Relaxed structures: Cmcm ZrSi(010) on Pm-3m SrTiO3(100)

1 cell of ZrSi(010) on 1 of SrTiO3(100), with [100] along [010]; the film is strained by +4.0% and +3.7% in the plane and −1.4% along its normal. The learned potential PET-MAD placed the film on the substrate, for up to three pairs of terminations. DFT then relaxed up to 6 Å on each side of the interface, with the rest of the substrate held and the rest of the film rigid, and the same atoms of each slab alone.

The strained slab of Cmcm ZrSi(010) alone (6 Si and 6 Zr atoms), relaxed in r2SCAN+rVV10:
12
Lattice="3.902 0 0 0 3.902 0 0 0 25.92" pbc="T T F"
Si 0 1.948 6.476
Zr 1.951 3.9 6.939
Zr 0.001 1.951 9.17
Si 1.952 3.901 9.718
Si 1.952 1.951 11.28
Zr 0.001 0.001 11.909
Zr 1.951 1.952 14.01
Si 0.002 0 14.64
Si 0 1.952 16.201
Zr 1.952 0.001 16.745
Zr 3.901 1.946 18.96
Si 1.951 3.896 19.416

The interface (15 O, 6 Si, 5 Sr, 5 Ti and 6 Zr atoms), relaxed in r2SCAN+rVV10:
37
Lattice="3.902 0 0 0 3.902 0 0 0 46.08" pbc="T T F"
O 1.989 0.034 6.601
O 0.046 1.979 6.607
Ti 1.89 1.905 6.695
Sr 3.867 3.886 8.435
O 1.97 1.957 8.535
O 1.979 0.001 10.486
Ti 1.908 1.948 10.503
O 0.022 1.952 10.486
Sr 0 0 12.425
O 1.951 1.951 12.425
O 1.951 0 14.376
O 0 1.951 14.376
Ti 1.951 1.951 14.376
Sr 0 0 16.327
O 1.951 1.951 16.327
O 1.951 0 18.278
O 0 1.951 18.278
Ti 1.951 1.951 18.278
Sr 0 0 20.167
O 1.952 1.951 20.262
O 1.953 0.001 22.209
O 0.001 1.952 22.212
Ti 1.952 1.951 22.152
Sr 0.001 0 23.864
O 1.954 1.952 24.358
Zr 1.954 1.952 26.424
Si 0.004 0.001 26.747
Zr 0.006 0 29.365
Si 1.957 1.95 29.794
Si 1.957 3.901 31.426
Zr 0.007 1.952 32.054
Zr 1.956 0 34.156
Si 0.007 1.95 34.786
Si 0.006 0 36.346
Zr 1.958 1.951 36.89
Zr 0.004 3.896 39.106
Si 1.957 1.944 39.561
